Relaxed structures: I-4 Ni3P(110) on I-42m Cu2HgGeS4(110)

3 cells of Ni3P(110) on 2 of Cu2HgGeS4(110), with [1-1-1] along [1-11]; the film is strained by +2.5% and −2.3% in the plane and +0.2% along its normal. The learned potential PET-MAD placed the film on the substrate, for up to three pairs of terminations. DFT then relaxed up to 6 Å on each side of the interface, with the rest of the substrate held and the rest of the film rigid, and the same atoms of each slab alone.

The interface (24 Cu, 12 Ge, 12 Hg, 72 Ni, 24 P and 48 S atoms), relaxed in r2SCAN+rVV10:
192
Lattice="6.5057 0 0 2.7638 12.4618 0 0 0 50.4" pbc="T T F"
S 5.654 0.709 7.514
S 3.783 6.94 7.514
Cu 3.713 0.481 8.302
Cu 1.842 6.712 8.302
Ge 6.45 0.008 9.394
S 4.916 4.013 9.394
Ge 4.579 6.239 9.394
S 3.045 10.244 9.394
S 2.125 0.643 9.691
S 6.76 6.873 9.691
Hg 2.739 3.097 9.913
Hg 7.374 9.328 9.913
S 5.414 0.829 11.261
S 3.543 7.06 11.261
Cu 5.505 3.138 11.424
Cu 3.634 9.368 11.424
Cu 1.454 6.194 11.544
Cu 6.089 12.425 11.544
S 1.155 3.945 11.687
S 5.79 10.176 11.687
Hg 0 0 13.428
S 2.41 0.869 13.428
Ge 2.317 3.115 13.428
S 4.495 3.673 13.428
Hg 4.635 6.231 13.428
S 7.045 7.1 13.428
Ge 6.952 9.346 13.428
S 2.625 9.904 13.428
S 1.182 3.96 15.175
S 5.817 10.191 15.175
Cu 3.253 0 15.369
Cu 5.57 3.115 15.369
Cu 1.382 6.231 15.369
Cu 3.699 9.346 15.369
S 5.37 0.844 15.563
S 3.5 7.075 15.563
Ge 0 0 17.311
S 2.178 0.558 17.311
Hg 2.317 3.115 17.311
S 4.727 3.984 17.311
Ge 4.635 6.231 17.311
S 6.813 6.789 17.311
Hg 6.952 9.346 17.311
S 2.856 10.215 17.311
S 5.37 0.844 19.058
S 3.5 7.075 19.058
Cu 3.253 0 19.252
Cu 5.57 3.115 19.252
Cu 1.382 6.231 19.252
Cu 3.699 9.346 19.252
S 1.182 3.96 19.446
S 5.817 10.191 19.446
Hg 0 0 21.194
S 2.41 0.869 21.194
Ge 2.317 3.115 21.194
S 4.495 3.673 21.194
Hg 4.635 6.231 21.194
S 7.045 7.1 21.194
Ge 6.952 9.346 21.194
S 2.625 9.904 21.194
S 1.182 3.96 22.941
S 5.817 10.191 22.941
Cu 3.253 0 23.135
Cu 5.57 3.115 23.135
Cu 1.382 6.231 23.135
Cu 3.699 9.346 23.135
S 5.37 0.844 23.329
S 3.5 7.075 23.329
Ge 0 0 25.077
S 2.178 0.558 25.077
Hg 2.317 3.115 25.077
S 4.727 3.984 25.077
Ge 4.635 6.231 25.077
S 6.813 6.789 25.077
Hg 6.952 9.346 25.077
S 2.856 10.215 25.077
Cu 1.672 6.019 26.673
S 5.342 0.734 26.859
S 3.597 7.066 26.929
Cu 6.013 12.303 26.929
Cu 5.444 2.972 26.985
S 0.992 3.942 27.029
Cu 3.781 9.357 27.076
S 5.985 10.068 27.304
S 4.138 3.95 28.557
S 2.211 0.797 28.715
Ge 2.149 2.959 28.679
Ge 7.208 9.453 29.15
S 2.96 9.806 29.255
Hg 5.469 0.96 29.554
S 6.828 7.346 29.714
Hg 3.117 6.333 29.807
Cu 3.825 11.786 30.043
S 1.017 4.077 30.204
Cu 5.265 3.495 30.375
S 6.508 11.151 30.451
Ni 3.199 9.735 31.753
Ni 6.521 7.496 31.886
Ni 5.737 1.524 32.042
Ni 4.49 5.662 31.991
Ni 5.231 11.572 32.14
Ni 1.248 3.336 32.222
Ni 2.456 7.086 32.267
P 4.466 7.967 32.271
P 3.152 12.086 32.29
Ni 3.686 2.966 32.416
Ni 7.635 11.2 32.355
P 5.695 3.841 32.535
P 7.841 9.026 32.801
P 3.784 0.775 32.868
P 2.576 4.92 32.876
Ni 1.659 1.218 33.213
Ni 6.962 5.518 33.229
Ni 5.704 9.497 33.24
Ni 3.243 8.687 34.043
Ni 5.689 0.297 34.118
Ni 4.468 4.552 34.197
Ni 5.063 6.968 34.171
Ni 3.785 11.054 34.175
Ni 6.283 2.705 34.298
Ni 2.009 3.607 34.617
Ni 7.276 7.781 34.553
Ni 6 11.906 34.616
Ni 3.783 1.947 34.745
Ni 2.544 6.137 34.713
Ni 7.814 10.253 34.694
Ni 1.295 1.089 35.586
Ni 6.545 5.281 35.59
Ni 5.291 9.43 35.578
P 3.893 7.67 35.869
P 2.67 11.796 35.901
P 5.141 3.512 35.951
P 3.217 0.676 36.482
Ni 5.422 1.288 36.515
P 1.958 4.851 36.473
Ni 4.154 5.493 36.53
P 7.217 8.994 36.455
Ni 2.911 9.603 36.496
Ni 5.863 7.288 36.836
Ni 3.146 2.981 36.897
Ni 7.118 3.113 36.85
Ni 1.905 7.135 36.881
Ni 7.178 11.263 36.882
Ni 4.625 11.417 36.86
Ni 1.824 1.248 38.228
Ni 5.107 3.698 38.199
Ni 7.083 5.402 38.228
Ni 3.86 7.852 38.199
Ni 5.836 9.556 38.228
Ni 9.118 12.006 38.199
Ni 4.19 0.836 38.573
P 6.267 1.769 38.61
Ni 2.942 4.99 38.573
P 5.02 5.923 38.61
Ni 8.201 9.144 38.573
P 3.772 10.077 38.61
P 3.178 2.796 39.132
P 1.931 6.95 39.132
P 7.189 11.104 39.132
Ni 1.027 3.341 39.447
Ni 6.285 7.495 39.447
Ni 5.038 11.649 39.447
Ni 5.084 2.402 40.373
Ni 3.837 6.556 40.373
Ni 2.59 10.71 40.373
Ni 0.363 0.709 40.503
Ni 5.622 4.863 40.503
Ni 4.374 9.017 40.503
Ni 2.609 1.544 40.784
Ni 1.362 5.698 40.784
Ni 6.62 9.851 40.784
Ni 3.148 4.028 40.859
Ni 1.901 8.182 40.859
Ni 7.159 12.336 40.859
Ni 0.734 3.281 41.842
Ni 5.993 7.435 41.842
Ni 4.745 11.589 41.842
P 5.887 1.589 42.338
P 4.64 5.742 42.338
P 3.392 9.896 42.338
Ni 4.758 3.49 42.657
Ni 3.51 7.644 42.657
Ni 8.769 11.797 42.657
P 2.671 2.848 42.755
P 7.93 7.002 42.755
P 6.683 11.156 42.755
Ni 3.909 0.979 42.927
Ni 1.379 1.13 42.885
Ni 2.661 5.133 42.927
Ni 6.637 5.284 42.885
Ni 7.92 9.287 42.927
Ni 5.39 9.438 42.885

The strained slab of I-4 Ni3P(110) alone (72 Ni and 24 P atoms), relaxed in r2SCAN+rVV10:
96
Lattice="6.5057 0 0 2.7638 12.4618 0 0 0 24" pbc="T T F"
Ni 5.628 1.536 6.589
Ni 4.38 5.69 6.59
Ni 3.133 9.844 6.59
Ni 1.125 3.308 6.661
Ni 6.384 7.461 6.663
Ni 5.136 11.615 6.663
P 5.589 3.809 6.751
P 4.342 7.963 6.753
P 3.095 12.117 6.753
Ni 3.58 3.019 6.904
Ni 2.332 7.173 6.905
Ni 7.591 11.327 6.905
P 3.667 0.798 7.193
P 2.419 4.952 7.193
P 7.678 9.106 7.193
Ni 1.575 1.266 7.652
Ni 6.833 5.419 7.653
Ni 5.586 9.573 7.653
Ni 5.697 0.349 8.657
Ni 6.26 2.783 8.711
Ni 4.449 4.502 8.657
Ni 5.013 6.936 8.712
Ni 3.202 8.656 8.657
Ni 3.766 11.09 8.713
Ni 1.999 3.626 9.032
Ni 7.258 7.78 9.033
Ni 6.011 11.934 9.032
Ni 3.781 1.936 9.15
Ni 2.534 6.09 9.15
Ni 7.792 10.244 9.15
Ni 1.288 1.129 10.037
Ni 6.547 5.282 10.037
Ni 5.3 9.436 10.037
P 5.151 3.524 10.398
P 3.904 7.678 10.398
P 2.656 11.832 10.398
P 3.211 0.688 10.911
P 1.964 4.841 10.911
P 7.222 8.995 10.911
Ni 5.394 1.334 10.986
Ni 4.147 5.488 10.986
Ni 2.9 9.642 10.986
Ni 3.148 2.968 11.334
Ni 7.119 3.129 11.318
Ni 1.901 7.121 11.334
Ni 5.872 7.283 11.318
Ni 7.159 11.276 11.335
Ni 4.624 11.437 11.318
Ni 1.811 1.249 12.687
Ni 5.094 3.699 12.657
Ni 7.07 5.403 12.687
Ni 3.846 7.853 12.657
Ni 5.822 9.556 12.687
Ni 9.105 12.007 12.657
Ni 4.176 0.837 13.032
Ni 2.929 4.991 13.032
Ni 8.188 9.145 13.032
P 6.254 1.77 13.069
P 5.006 5.924 13.069
P 3.759 10.078 13.069
P 3.165 2.797 13.591
P 1.918 6.951 13.591
P 7.176 11.105 13.591
Ni 1.014 3.342 13.906
Ni 6.272 7.496 13.906
Ni 5.025 11.65 13.906
Ni 5.071 2.404 14.831
Ni 3.824 6.557 14.831
Ni 2.576 10.711 14.831
Ni 0.35 0.71 14.962
Ni 5.608 4.864 14.962
Ni 4.361 9.018 14.962
Ni 2.596 1.545 15.243
Ni 1.349 5.699 15.243
Ni 6.607 9.852 15.243
Ni 3.134 4.029 15.318
Ni 1.887 8.183 15.318
Ni 7.146 12.337 15.318
Ni 7.227 3.282 16.3
Ni 5.979 7.436 16.3
Ni 4.732 11.59 16.3
P 5.874 1.589 16.797
P 4.626 5.743 16.797
P 3.379 9.897 16.797
Ni 4.744 3.491 17.116
Ni 3.497 7.644 17.116
Ni 8.756 11.799 17.116
P 2.658 2.849 17.214
P 7.917 7.003 17.214
P 6.669 11.157 17.214
Ni 1.365 1.131 17.343
Ni 6.624 5.285 17.343
Ni 5.376 9.439 17.343
Ni 3.895 0.98 17.385
Ni 2.648 5.134 17.385
Ni 7.906 9.288 17.385
